Relaxed point defects in BInCdO4 (Pnma)

Each is one defect in a periodic cell, named by the atoms that it adds and removes. Nearby atoms may have rearranged, and its site needn't be the most stable one. Unless it was free, the lattice is the bulk crystal's, which may come from another functional.

O in place of one B atom (B11Cd12In12O49, charge -1), loosely relaxed in r2SCAN:
84
Lattice="0 0 9.5614 10.1675 0 0 0 10.2541 0" pbc="T T T"
O 7.587 5.981 0.041
O 7.639 2.561 0.086
O 7.638 9.404 0.085
In 3.891 2.587 0.595
In 3.889 9.38 0.591
In 3.931 5.979 0.724
O 5.053 0.854 1.081
O 5.146 4.265 1.128
O 9.656 5.983 1.145
O 5.144 7.7 1.123
B 8.306 5.982 1.25
B 8.224 2.568 1.355
B 8.225 9.396 1.353
O 9.568 2.611 1.52
O 9.569 9.352 1.514
Cd 0.896 0.855 1.621
Cd 0.911 4.28 1.59
Cd 0.912 7.683 1.592
O 2.528 2.604 2.227
O 2.533 9.361 2.227
O 2.505 5.982 2.334
O 7.458 2.526 2.516
O 7.629 5.982 2.454
O 7.46 9.437 2.515
Cd 5.93 0.855 3.24
Cd 5.993 4.265 3.216
Cd 5.996 7.698 3.211
B 3.181 2.674 3.454
B 3.214 5.982 3.53
O 4.571 5.984 3.521
B 3.182 9.289 3.455
O 4.534 2.586 3.556
O 4.535 9.375 3.565
O 0.189 0.853 3.682
O 0.038 4.332 3.661
O 0.036 7.633 3.664
In 9.079 2.562 4.016
In 9.076 9.403 4.016
In 8.958 5.98 4.147
O 2.444 2.813 4.604
O 2.441 9.149 4.601
O 7.912 0.856 4.827
O 7.681 4.273 4.831
O 2.541 5.981 4.75
O 7.68 7.692 4.829
In 1.321 0.856 5.477
In 1.178 4.294 5.48
In 1.179 7.667 5.482
O 5.782 0.856 5.751
O 0.002 2.542 5.929
O 5.597 4.312 5.924
O 5.6 7.647 5.931
O 0.004 9.421 5.928
B 7.109 0.856 5.959
B 6.953 4.282 6.021
O 10.11 5.982 5.982
B 6.955 7.681 6.022
Cd 4.254 2.561 6.231
Cd 4.258 9.401 6.226
Cd 4.126 5.979 6.422
O 3.026 0.852 6.51
O 2.505 4.328 7.136
O 2.509 7.634 7.136
O 7.67 0.855 7.239
O 7.623 4.267 7.237
O 7.628 7.696 7.237
Cd 9.236 2.576 7.919
Cd 9.238 9.39 7.923
Cd 9.297 5.981 8.043
B 1.852 4.275 8.344
B 1.855 7.687 8.343
O 1.537 0.86 8.378
O 5.087 2.568 8.373
O 5.052 5.981 8.432
O 5.089 9.394 8.372
O 0.496 4.221 8.483
O 0.498 7.742 8.479
O 0.185 0.857 8.949
In 6.274 0.857 8.868
In 6.272 4.271 8.879
In 6.275 7.689 8.875
O 2.464 0.856 9.513
O 2.596 4.308 9.529
O 2.597 7.654 9.528

O in place of one In atom (B12Cd12In11O49, charge +1, atomic moments summing to 1.8 μB), loosely relaxed in r2SCAN:
84
Lattice="0 0 9.5614 10.1675 0 0 0 10.2541 0" pbc="T T T"
O 2.602 4.249 0
O 7.585 6.018 0.006
O 7.704 9.471 0.006
O 7.724 2.555 0.076
In 3.867 5.981 0.585
In 3.974 2.587 0.83
In 3.967 9.396 0.758
O 9.693 6.095 1.032
O 5.141 7.651 1.002
O 5.19 0.853 1.122
O 5.168 4.346 1.14
B 8.333 6.061 1.195
B 8.243 9.44 1.274
B 8.232 2.494 1.368
Cd 0.842 4.259 1.528
O 9.596 9.443 1.523
Cd 0.997 0.815 1.556
O 9.571 2.363 1.642
Cd 0.965 7.664 1.718
O 2.347 2.559 2.32
O 2.612 6.008 2.335
O 2.444 9.361 2.315
O 7.712 6.05 2.426
O 7.423 9.397 2.394
O 7.419 2.584 2.491
Cd 5.997 7.627 3.064
O 4.486 2.569 3.246
Cd 5.941 4.288 3.242
Cd 5.916 0.854 3.276
O 4.567 9.335 3.332
B 3.139 2.635 3.474
B 3.215 9.234 3.488
O 0.026 4.332 3.589
B 3.238 5.982 3.563
O 4.594 6.027 3.742
O 0.041 7.68 3.765
O 0.192 0.736 3.897
In 8.884 9.301 3.908
In 8.953 2.619 4.003
In 8.972 5.972 4.178
O 2.655 2.806 4.731
O 2.484 5.903 4.738
O 2.678 8.99 4.713
O 7.747 0.797 4.766
O 7.638 4.338 4.81
O 7.618 7.714 4.79
O 0.656 0.576 5.216
In 1.201 4.202 5.418
In 1.275 7.607 5.526
O 0.026 9.704 5.738
O 5.607 0.86 5.783
O 9.948 2.676 5.826
B 6.961 0.835 5.939
O 5.559 4.123 5.858
B 6.909 4.238 6.008
O 10.148 5.937 5.967
B 7.013 7.745 6.049
O 5.668 7.708 6.174
Cd 4.222 5.927 6.281
Cd 4.139 9.414 6.355
Cd 4.072 2.519 6.465
O 2.711 7.614 7.117
O 2.572 0.831 7.168
O 7.595 0.846 7.176
O 2.433 4.222 7.167
O 7.57 4.272 7.217
O 7.797 7.795 7.201
Cd 9.219 2.585 7.859
Cd 9.253 9.51 7.928
Cd 9.34 6.005 8.035
O 0.562 7.871 8.021
B 1.912 7.73 8.238
O 5.035 5.92 8.349
B 1.913 0.859 8.354
B 1.824 4.21 8.392
O 5.034 9.447 8.406
O 0.545 0.896 8.458
O 5.05 2.568 8.453
O 0.465 4.178 8.598
In 6.216 7.674 8.687
In 6.283 0.871 8.872
In 6.294 4.278 8.907
O 2.633 0.849 9.547
O 2.459 7.678 9.513

O in place of one In atom (B12Cd12In11O49, charge -1), loosely relaxed in r2SCAN:
84
Lattice="0 0 9.5614 10.1675 0 0 0 10.2541 0" pbc="T T T"
O 2.68 0.845 0.03
O 2.633 4.267 0.001
O 7.592 6.035 0.006
O 7.692 2.585 0.072
In 3.892 5.994 0.605
In 3.974 2.571 0.806
In 3.99 9.423 0.785
O 5.245 0.876 1.121
O 5.176 4.344 1.124
O 9.66 6.012 1.12
O 5.158 7.647 1.056
B 8.306 6.025 1.214
B 8.316 2.518 1.33
B 8.242 9.432 1.255
O 9.664 2.43 1.402
O 9.583 9.46 1.525
Cd 1.008 0.821 1.57
Cd 0.881 4.264 1.567
Cd 0.909 7.676 1.569
O 2.392 2.592 2.313
O 2.593 5.983 2.323
O 2.417 9.32 2.306
O 7.638 6.014 2.425
O 7.415 9.376 2.372
O 7.587 2.55 2.513
Cd 5.969 7.637 3.141
Cd 5.976 4.278 3.196
O 4.57 9.389 3.203
Cd 5.949 0.871 3.257
O 4.525 2.573 3.251
B 3.238 9.2 3.437
B 3.174 2.679 3.475
B 3.226 5.953 3.547
O 0.001 4.276 3.61
O 0.014 7.629 3.628
O 4.582 5.984 3.697
O 0.135 0.746 3.861
In 8.906 9.298 3.871
In 8.959 5.944 4.129
In 8.977 2.571 4.18
O 2.673 2.885 4.714
O 2.482 5.894 4.727
O 2.809 8.853 4.67
O 7.702 0.766 4.777
O 7.572 4.365 4.804
O 7.632 7.713 4.779
O 0.754 0.444 5.153
In 1.259 7.631 5.378
In 1.167 4.215 5.462
O 0.032 9.532 5.678
O 5.578 0.836 5.805
O 5.527 4.151 5.945
O 10.134 6.024 5.933
B 6.928 0.807 5.954
O 9.878 2.843 5.983
B 6.872 4.298 6.023
O 5.608 7.738 6.023
B 6.957 7.755 6.011
Cd 4.178 5.947 6.29
Cd 4.015 2.485 6.475
Cd 4.051 9.436 6.452
O 2.498 7.643 7.121
O 2.611 0.804 7.182
O 7.583 0.829 7.178
O 2.462 4.3 7.171
O 7.569 4.388 7.213
O 7.707 7.803 7.183
Cd 9.305 9.529 7.841
Cd 9.342 2.533 8.003
Cd 9.289 5.982 7.977
O 5.04 5.989 8.342
B 1.824 7.714 8.317
B 1.956 0.823 8.356
B 1.854 4.277 8.398
O 0.462 7.816 8.389
O 5.065 9.42 8.446
O 5.062 2.577 8.459
O 0.581 0.822 8.556
O 0.502 4.275 8.6
In 6.268 7.701 8.777
In 6.293 0.88 8.866
In 6.266 4.292 8.864
O 2.541 7.669 9.516
O 7.724 9.446 9.54

O in place of one In atom (B12Cd12In11O49, charge -3), loosely relaxed in r2SCAN:
84
Lattice="0 0 9.5614 10.1675 0 0 0 10.2541 0" pbc="T T T"
O 7.519 2.585 0.011
O 7.591 5.973 0.005
O 7.515 9.367 0.01
O 2.48 0.839 0.244
In 3.925 2.56 0.73
In 3.885 5.972 0.711
In 3.927 9.384 0.731
O 5.181 0.847 0.987
O 9.622 2.543 1.024
O 9.621 9.413 1.015
O 5.144 4.293 1.138
O 5.144 7.652 1.136
B 8.278 2.568 1.196
B 8.245 5.975 1.242
B 8.277 9.386 1.193
O 9.591 5.977 1.271
Cd 0.869 4.252 1.533
Cd 0.866 7.699 1.534
Cd 0.867 0.849 1.739
O 2.492 2.668 2.295
O 2.482 5.97 2.323
O 2.492 9.269 2.295
O 7.657 2.58 2.434
O 7.519 5.975 2.422
O 7.659 9.374 2.432
Cd 6.108 0.848 3.023
Cd 5.967 4.274 3.218
Cd 5.967 7.68 3.215
O 4.617 2.479 3.328
O 4.615 9.472 3.326
B 3.275 2.776 3.44
B 3.272 9.185 3.443
B 3.152 5.978 3.542
O 10.055 0.847 3.579
O 10.156 4.258 3.562
O 4.514 5.978 3.572
O 10.156 7.703 3.563
In 8.991 5.98 4.014
In 9.029 2.524 4.179
In 9.024 9.43 4.182
O 2.796 3.237 4.606
O 2.78 8.766 4.621
O 2.45 5.99 4.737
O 7.553 0.849 4.816
O 7.619 4.324 4.785
O 7.613 7.628 4.785
In 1.14 4.248 5.428
In 1.138 7.714 5.428
O 5.543 4.291 5.875
O 10.093 5.98 5.858
O 5.538 7.682 5.876
O 9.939 2.817 5.991
B 6.899 4.321 5.979
B 6.894 7.634 5.979
O 9.934 9.14 5.999
B 6.976 0.85 6.072
O 2.605 0.89 6.184
O 5.627 0.855 6.219
Cd 4.103 2.596 6.296
Cd 4.08 5.984 6.343
Cd 4.097 9.385 6.297
O 2.463 4.332 7.141
O 2.464 7.636 7.142
O 7.738 0.848 7.235
O 7.549 4.341 7.197
O 7.545 7.598 7.196
O 2.883 0.839 7.641
Cd 9.218 5.977 7.862
Cd 9.31 2.565 8.013
Cd 9.316 9.399 8.022
O 0.546 0.863 8.392
O 4.972 2.626 8.398
B 1.841 4.325 8.36
O 4.99 5.975 8.402
B 1.842 7.629 8.361
O 4.972 9.323 8.394
O 0.493 4.362 8.544
O 0.494 7.595 8.543
B 1.854 0.848 8.551
In 6.167 0.848 8.667
In 6.233 4.28 8.855
In 6.233 7.668 8.856
O 2.609 4.276 9.534
O 2.609 7.665 9.535

O in place of one In atom (B12Cd12In11O49, charge +2, atomic moments summing to 0.9 μB), loosely relaxed in r2SCAN:
84
Lattice="0 0 9.5614 10.1675 0 0 0 10.2541 0" pbc="T T T"
O 2.581 4.24 0.003
O 7.58 6.014 0.003
O 7.689 9.47 0.005
O 7.722 2.553 0.07
In 3.851 5.979 0.593
In 3.944 9.382 0.739
In 3.931 2.599 0.764
O 9.692 6.109 1.021
O 5.13 7.652 1.002
O 5.136 0.873 1.124
O 5.142 4.319 1.133
B 8.333 6.064 1.189
B 8.242 9.438 1.269
B 8.237 2.496 1.36
Cd 0.822 4.27 1.532
O 9.595 9.437 1.508
Cd 0.977 0.808 1.604
O 9.575 2.375 1.64
Cd 0.964 7.666 1.725
O 2.39 2.55 2.312
O 2.606 5.997 2.33
O 2.466 9.37 2.316
O 7.713 6.051 2.422
O 7.425 9.396 2.392
O 7.424 2.58 2.485
Cd 6.003 7.625 3.063
Cd 5.938 0.842 3.25
Cd 5.988 4.327 3.194
O 4.507 2.578 3.319
O 4.583 9.341 3.373
B 3.147 2.632 3.473
B 3.226 9.246 3.495
O 0.03 4.33 3.592
B 3.238 5.972 3.557
O 4.597 6.017 3.721
O 0.049 7.693 3.779
O 0.194 0.742 3.897
In 8.879 9.307 3.914
In 8.955 2.611 4.006
In 8.975 5.981 4.165
O 2.661 2.799 4.726
O 2.491 5.9 4.737
O 2.679 9.011 4.717
O 7.729 0.795 4.769
O 7.642 4.337 4.804
O 7.619 7.715 4.798
O 0.673 0.564 5.212
In 1.197 4.218 5.425
In 1.283 7.606 5.536
O 0.034 9.711 5.742
O 5.592 0.87 5.783
O 9.965 2.677 5.828
B 6.951 0.837 5.944
O 5.565 4.13 5.852
B 6.917 4.243 6.001
O 10.142 5.941 5.97
B 7.024 7.736 6.059
O 5.68 7.688 6.194
Cd 4.217 5.925 6.28
Cd 4.176 9.383 6.338
Cd 4.082 2.536 6.461
O 2.737 7.607 7.123
O 2.563 0.795 7.197
O 7.583 0.844 7.181
O 2.435 4.181 7.167
O 7.567 4.275 7.214
O 7.802 7.789 7.214
Cd 9.193 2.6 7.838
Cd 9.237 9.499 7.935
Cd 9.348 6.027 8.043
O 0.583 7.886 7.988
B 1.928 7.736 8.234
O 0.523 0.911 8.44
B 1.878 0.85 8.375
O 5.061 2.564 8.45
B 1.813 4.2 8.387
O 5.028 5.914 8.358
O 5.03 9.45 8.413
O 0.457 4.188 8.583
In 6.226 7.672 8.697
In 6.294 0.864 8.884
In 6.31 4.281 8.917
O 2.456 7.694 9.518
O 2.603 0.844 9.552

O in place of one In atom (B12Cd12In11O49, charge -2, atomic moments summing to 0.9 μB), loosely relaxed in r2SCAN:
84
Lattice="0 0 9.5614 10.1675 0 0 0 10.2541 0" pbc="T T T"
O 7.54 2.575 0.023
O 7.631 5.978 0.003
O 7.54 9.381 0.024
In 3.953 2.576 0.752
In 3.924 5.977 0.753
In 3.952 9.381 0.752
O 5.177 0.851 1.058
O 9.636 2.582 1.055
O 5.179 4.284 1.132
O 5.178 7.672 1.131
O 9.636 9.373 1.054
B 8.295 2.583 1.22
B 8.271 5.978 1.248
B 8.295 9.374 1.221
O 9.619 5.978 1.306
Cd 0.895 4.26 1.541
Cd 0.895 7.697 1.542
Cd 0.885 0.851 1.643
O 2.496 2.585 2.31
O 2.468 5.978 2.326
O 2.497 9.372 2.311
O 7.662 2.591 2.446
O 7.535 5.979 2.425
O 7.664 9.366 2.447
Cd 6.108 0.852 3.083
Cd 6.017 4.269 3.217
Cd 6.018 7.689 3.217
O 4.623 2.505 3.354
O 4.624 9.453 3.355
O 10.071 0.852 3.526
B 3.267 2.672 3.478
B 3.192 5.978 3.517
O 4.549 5.98 3.455
B 3.269 9.284 3.478
O 0.046 4.255 3.586
O 0.046 7.703 3.587
In 9.026 5.978 4.008
In 9.065 2.514 4.17
In 9.067 9.444 4.172
O 2.737 2.972 4.697
O 2.545 5.977 4.746
O 2.74 8.981 4.696
O 7.568 0.853 4.819
O 7.663 4.323 4.793
O 7.665 7.64 4.793
In 1.182 4.244 5.437
In 1.184 7.714 5.438
O 5.571 4.302 5.855
O 10.149 5.98 5.86
O 5.573 7.652 5.856
O 5.525 0.85 6.036
B 6.893 0.851 6.029
O 9.957 2.825 6.007
B 6.931 4.322 5.975
B 6.933 7.636 5.975
O 9.964 9.137 6.01
O 1.452 0.849 6.16
Cd 4.148 2.622 6.335
Cd 4.149 9.332 6.335
Cd 4.114 5.977 6.388
O 2.425 0.847 7.174
O 7.61 0.851 7.217
O 2.506 4.292 7.152
O 7.562 4.336 7.204
O 7.564 7.623 7.205
O 2.507 7.662 7.153
Cd 9.25 5.976 7.859
Cd 9.289 2.574 8.011
Cd 9.29 9.38 8.013
O 4.988 2.583 8.392
B 1.871 4.309 8.373
O 5.015 5.978 8.424
B 1.872 7.646 8.374
O 4.989 9.371 8.392
B 1.786 0.85 8.474
O 0.523 4.349 8.536
O 0.524 7.605 8.535
O 0.476 0.851 8.623
In 6.226 0.851 8.788
In 6.256 4.277 8.859
In 6.258 7.677 8.859
O 2.651 0.85 9.526
O 2.636 4.27 9.548
O 2.636 7.685 9.549

Cd in place of one O atom (B12Cd13In12O47, charge +2), loosely relaxed in r2SCAN:
84
Lattice="0 0 9.5614 10.1675 0 0 0 10.2541 0" pbc="T T T"
O 2.598 7.714 0.018
O 7.719 9.472 0.045
O 7.67 2.56 0.106
O 2.552 4.217 0.065
O 7.551 5.95 0.058
Cd 0.48 1.567 0.392
In 3.912 9.388 0.643
In 3.891 6.004 0.752
In 3.943 2.556 0.888
O 9.647 6.003 1.095
O 5.169 7.713 1.088
O 5.132 0.794 1.178
O 5.106 4.319 1.215
B 8.421 9.544 1.248
O 9.8 9.747 1.173
B 8.29 5.986 1.25
B 8.083 2.593 1.421
Cd 0.87 7.726 1.558
Cd 0.922 4.38 1.689
O 9.429 2.568 1.752
O 2.246 2.38 2.351
O 2.487 6.004 2.374
O 2.674 9.348 2.395
O 7.754 9.414 2.445
O 7.281 2.626 2.535
O 7.659 5.998 2.476
Cd 0.907 0.443 2.932
Cd 6.091 7.69 3.079
Cd 5.911 0.864 3.286
O 4.391 2.581 3.274
Cd 5.856 4.339 3.32
B 3.06 2.532 3.496
B 3.204 6.02 3.564
O 4.547 6.123 3.578
B 3.33 9.27 3.619
O 0.034 4.348 3.684
O 0.045 7.675 3.651
O 4.679 9.306 3.771
In 8.914 2.666 4.008
In 8.964 6.001 4.177
In 8.922 9.323 4.212
O 7.796 0.876 4.802
O 2.536 2.607 4.778
O 2.523 5.925 4.793
O 2.557 9.225 4.781
O 7.654 4.313 4.854
O 7.617 7.691 4.855
In 1.196 4.267 5.467
In 1.207 7.631 5.491
In 1.16 0.823 5.609
O 5.657 0.982 5.774
O 10.079 2.546 5.778
O 5.505 4.277 5.801
O 10.123 9.334 5.949
B 6.995 0.924 5.966
B 6.852 4.298 6.001
O 10.117 5.945 6.028
B 6.982 7.637 6.108
O 5.639 7.58 6.173
Cd 4.337 9.376 6.275
Cd 4.182 2.597 6.473
Cd 4.094 5.963 6.458
O 2.83 0.763 6.976
O 7.603 0.9 7.215
O 2.389 4.165 7.222
O 7.464 4.29 7.241
O 2.507 7.64 7.173
O 7.735 7.658 7.272
Cd 8.997 2.674 7.646
O 0.713 0.845 7.935
Cd 9.236 9.342 7.946
B 2.096 0.791 8.124
Cd 9.328 5.938 8.113
B 1.861 7.686 8.384
O 5.097 9.422 8.39
O 5.042 2.553 8.53
B 1.791 4.098 8.46
O 4.977 5.947 8.465
O 0.505 7.71 8.535
O 0.43 3.903 8.662
In 6.245 7.658 8.804
In 6.28 0.853 8.926
In 6.213 4.284 8.972
O 2.58 0.842 9.416

Cd in place of one O atom (B12Cd13In12O47, charge +4), loosely relaxed in r2SCAN:
84
Lattice="0 0 9.5614 10.1675 0 0 0 10.2541 0" pbc="T T T"
O 2.444 4.126 0.047
O 2.558 7.734 0.002
O 2.586 0.764 0.054
O 7.524 5.98 0.053
O 7.724 2.724 0.167
O 8.213 10.131 0.158
In 4.032 9.331 0.635
In 3.781 5.956 0.68
In 3.955 2.525 0.897
O 9.646 5.978 1.028
O 5.163 7.6 1.015
O 5.174 0.779 1.202
O 5.015 4.32 1.249
B 8.283 5.995 1.238
B 8.464 9.731 1.449
B 8.047 2.628 1.507
Cd 0.906 7.632 1.638
Cd 0.876 4.305 1.686
O 9.39 2.361 1.861
O 9.783 9.662 1.933
Cd 1.354 0.613 2.022
O 2.3 2.471 2.44
O 2.47 5.955 2.361
O 2.784 9.245 2.407
O 7.522 9.417 2.401
O 7.683 5.995 2.475
O 7.215 2.707 2.574
Cd 6.037 7.63 3.027
Cd 5.907 0.801 3.318
O 4.446 2.515 3.348
Cd 5.786 4.363 3.327
B 3.131 2.48 3.583
B 3.166 6.018 3.558
O 10.156 4.319 3.679
O 4.5 6.148 3.658
O 0.033 7.571 3.703
B 3.347 9.295 3.673
O 4.68 9.238 3.917
In 8.83 2.691 4.008
In 8.884 9.216 4.063
In 8.924 5.959 4.229
O 7.875 0.837 4.747
O 2.449 5.929 4.774
O 2.49 9.421 4.771
O 2.585 2.463 4.857
O 7.625 4.299 4.902
O 7.57 7.658 4.858
In 1.221 4.231 5.414
In 1.179 7.641 5.503
O 0.01 2.394 5.603
In 1.374 0.793 5.748
O 5.42 4.273 5.724
O 10.143 9.468 5.716
O 5.748 0.964 5.765
B 7.085 0.928 5.934
B 6.742 4.34 5.991
O 10.115 5.889 6.075
B 7.008 7.634 6.131
O 5.673 7.519 6.32
Cd 4.416 9.38 6.309
Cd 4.037 5.946 6.397
Cd 4.248 2.568 6.543
O 2.505 7.727 7.148
O 2.968 0.728 7.196
O 7.706 1.007 7.185
Cd 8.906 2.982 7.232
O 2.348 4.073 7.2
O 7.312 4.416 7.246
O 7.791 7.716 7.285
Cd 9.201 9.392 7.734
O 0.811 0.729 7.991
Cd 9.371 6.017 8.178
B 2.162 0.729 8.308
B 1.724 3.997 8.42
O 4.861 5.818 8.419
B 1.837 7.774 8.36
O 5.286 9.418 8.424
O 0.48 7.859 8.475
O 5.095 2.528 8.579
O 0.343 3.801 8.574
In 6.137 7.486 8.669
In 6.381 0.893 8.968
In 6.204 4.279 9.065
Cd 9.873 1.683 9.473

Cd in place of one O atom (B12Cd13In12O47, charge -2), loosely relaxed in r2SCAN:
84
Lattice="0 0 9.5614 10.1675 0 0 0 10.2541 0" pbc="T T T"
O 7.569 5.986 0.01
O 2.541 7.687 0.024
O 2.562 0.796 0.064
O 9.328 3.1 0.644
In 3.863 2.559 0.66
In 3.842 5.96 0.71
In 3.892 9.356 0.741
B 8.059 2.766 1.017
O 5.119 4.287 1.05
O 5.078 0.838 1.093
Cd 0.222 1.136 1.066
O 9.485 9.332 1.114
B 8.291 5.987 1.206
O 9.646 5.978 1.162
O 5.104 7.627 1.192
B 8.124 9.332 1.195
Cd 0.861 7.719 1.59
Cd 0.868 4.24 1.684
O 7.642 2.631 2.32
O 2.464 5.978 2.329
O 2.812 2.986 2.405
O 7.603 6.01 2.407
O 7.447 9.292 2.378
O 2.694 9.142 2.463
Cd 1.708 0.934 3.128
Cd 6.084 0.89 3.076
Cd 6.075 4.293 3.072
Cd 5.976 7.61 3.257
B 3.125 5.923 3.546
B 3.469 2.934 3.621
O 4.486 5.894 3.638
O 10.166 7.684 3.626
B 3.445 9.078 3.637
O 4.776 2.596 3.741
O 10.06 4.136 3.68
O 4.746 9.462 3.678
In 9.121 2.169 3.92
In 8.95 5.954 4.065
In 8.99 9.444 4.076
O 2.387 5.892 4.723
O 2.747 3.127 4.759
O 7.434 4.64 4.824
O 7.688 7.749 4.83
O 2.868 8.634 4.788
O 7.27 1.601 4.906
In 1.09 4.226 5.539
In 1.161 7.581 5.459
In 1.22 0.691 5.662
O 10.137 2.438 5.864
O 10.05 5.953 5.904
O 5.609 7.562 5.904
B 6.956 7.66 6.013
O 10.158 9.248 6.04
B 6.895 1.099 6.112
B 6.93 4.403 6.064
O 5.581 0.766 6.349
Cd 4.151 2.509 6.297
O 5.595 4.257 6.288
Cd 4.089 5.94 6.293
Cd 4.186 9.259 6.406
O 2.621 4.291 7.124
O 2.624 0.718 7.241
O 7.739 0.93 7.217
O 7.722 4.339 7.22
O 2.445 7.524 7.194
O 7.591 7.68 7.244
Cd 9.163 2.625 7.868
Cd 9.239 5.99 8.004
Cd 9.182 9.352 7.988
O 0.516 4.284 8.123
B 1.862 4.294 8.262
B 1.911 0.791 8.411
O 0.533 0.868 8.386
O 4.84 2.532 8.378
O 4.924 6.018 8.413
B 1.802 7.628 8.393
O 0.451 7.676 8.535
O 4.943 9.27 8.454
In 6.102 0.802 8.708
In 6.103 4.259 8.665
In 6.226 7.624 8.906
O 7.224 2.517 9.506
O 2.449 4.286 9.533
O 7.46 9.405 9.523

Cd in place of one O atom (B12Cd13In12O47, charge +3, atomic moments summing to 0.7 μB), loosely relaxed in r2SCAN:
84
Lattice="0 0 9.5614 10.1675 0 0 0 10.2541 0" pbc="T T T"
O 7.547 5.953 0.042
O 7.694 2.557 0.122
O 2.529 4.169 0.082
O 7.782 9.54 0.053
Cd 0.428 1.617 0.359
In 3.927 9.373 0.611
In 3.86 5.986 0.685
In 3.939 2.519 0.911
O 9.661 6.015 1.033
O 5.157 7.678 1.04
O 5.133 0.773 1.209
O 5.069 4.314 1.22
B 8.299 6.006 1.224
O 9.842 9.741 1.244
B 8.449 9.575 1.265
B 8.049 2.564 1.454
Cd 0.892 7.695 1.557
Cd 0.911 4.374 1.699
O 9.384 2.449 1.841
O 2.201 2.308 2.391
O 2.524 5.99 2.358
O 2.728 9.278 2.383
O 7.742 9.447 2.442
O 7.217 2.66 2.542
O 7.69 6.034 2.457
Cd 1.003 0.382 2.851
Cd 6.073 7.679 3.028
Cd 5.875 0.859 3.308
O 4.347 2.591 3.273
Cd 5.813 4.364 3.321
B 3.027 2.491 3.521
B 3.203 6.03 3.567
B 3.342 9.282 3.628
O 0.02 4.361 3.676
O 4.543 6.15 3.678
O 0.054 7.709 3.66
O 4.677 9.266 3.848
In 8.832 2.736 4.022
In 8.957 6.02 4.177
In 8.864 9.302 4.205
O 2.492 9.375 4.741
O 7.812 0.895 4.787
O 2.519 2.547 4.814
O 2.478 5.939 4.776
O 7.581 7.686 4.849
O 7.628 4.368 4.856
In 1.192 4.273 5.458
In 1.21 7.658 5.511
In 1.249 0.861 5.694
O 5.672 0.993 5.743
O 10.086 2.52 5.72
O 5.49 4.251 5.791
O 10.142 9.415 5.872
B 7.005 0.936 5.957
B 6.831 4.307 6.007
O 10.123 5.956 6.021
B 7.004 7.644 6.126
O 5.667 7.589 6.273
Cd 4.349 9.389 6.279
Cd 4.113 5.97 6.387
Cd 4.199 2.592 6.515
O 2.89 0.761 7.054
O 2.583 7.711 7.123
O 7.603 0.907 7.209
O 2.365 4.133 7.234
O 7.446 4.289 7.243
O 7.787 7.674 7.271
Cd 8.981 2.681 7.613
Cd 9.243 9.374 7.913
O 0.746 0.836 7.953
Cd 9.335 5.949 8.11
B 2.129 0.777 8.185
B 1.883 7.715 8.316
O 4.96 5.894 8.423
O 0.526 7.737 8.374
O 5.135 9.432 8.39
B 1.774 4.047 8.469
O 5.06 2.531 8.572
O 0.414 3.835 8.681
In 6.217 7.614 8.741
In 6.313 0.844 8.972
In 6.222 4.269 9.003
O 2.562 0.825 9.489
O 2.568 7.702 9.541

Cd in place of one O atom (B12Cd13In12O47, charge -1, atomic moments summing to 0.7 μB), loosely relaxed in r2SCAN:
84
Lattice="0 0 9.5614 10.1675 0 0 0 10.2541 0" pbc="T T T"
O 2.536 0.834 0.031
O 7.536 5.97 0.044
O 2.55 7.69 0.023
O 7.399 9.403 0.017
In 3.856 2.569 0.658
O 9.364 3.108 0.726
In 3.841 5.971 0.703
In 3.879 9.382 0.793
Cd 0.263 1.09 0.904
O 9.5 9.285 0.979
O 5.074 0.865 1.078
B 8.092 2.759 1.071
O 5.1 4.284 1.082
B 8.272 5.969 1.236
O 9.623 5.985 1.165
O 5.094 7.638 1.206
B 8.157 9.334 1.187
Cd 0.868 7.716 1.585
Cd 0.916 4.262 1.683
O 7.628 2.626 2.364
O 2.739 2.762 2.422
O 2.497 5.977 2.354
O 2.531 9.286 2.447
O 7.57 9.341 2.43
O 7.595 5.97 2.455
Cd 6.046 0.878 3.057
Cd 6.011 4.306 3.115
Cd 1.324 0.912 3.229
Cd 5.958 7.634 3.273
O 4.668 9.443 3.472
B 3.418 2.822 3.628
B 3.149 5.941 3.576
O 0.009 7.686 3.62
B 3.346 9.158 3.58
O 4.756 2.562 3.745
O 0.009 4.263 3.675
O 4.51 5.91 3.677
In 8.984 2.534 4.035
In 8.969 5.973 4.094
In 8.98 9.401 4.105
O 7.576 0.933 4.811
O 2.721 3.089 4.769
O 7.616 4.262 4.805
O 2.415 5.946 4.757
O 7.683 7.685 4.838
O 2.829 8.755 4.77
In 1.16 7.632 5.463
In 1.135 4.29 5.58
In 1.108 0.786 5.782
O 10.032 2.566 5.894
O 10.044 5.993 5.932
O 5.589 7.645 5.874
B 6.983 4.3 6.043
B 6.934 7.662 6.023
O 10.037 9.272 6.005
B 6.978 0.856 6.074
O 5.638 4.319 6.144
O 5.632 0.771 6.198
Cd 4.209 2.562 6.28
Cd 4.115 5.984 6.307
Cd 4.155 9.302 6.417
O 2.662 4.322 7.147
O 2.737 0.804 7.191
O 7.731 0.855 7.244
O 7.704 4.314 7.237
O 2.464 7.617 7.181
O 7.556 7.664 7.256
Cd 9.142 2.647 7.93
Cd 9.244 5.979 8.038
Cd 9.159 9.302 8.019
O 0.54 4.28 8.116
O 0.602 0.868 8.188
B 1.99 0.831 8.336
B 1.886 4.302 8.276
O 4.893 2.567 8.365
O 4.939 6.015 8.411
B 1.82 7.656 8.386
O 0.467 7.667 8.506
O 4.922 9.315 8.465
In 6.106 0.824 8.728
In 6.129 4.283 8.726
In 6.19 7.651 8.917
O 7.284 2.508 9.539
O 2.458 4.285 9.553
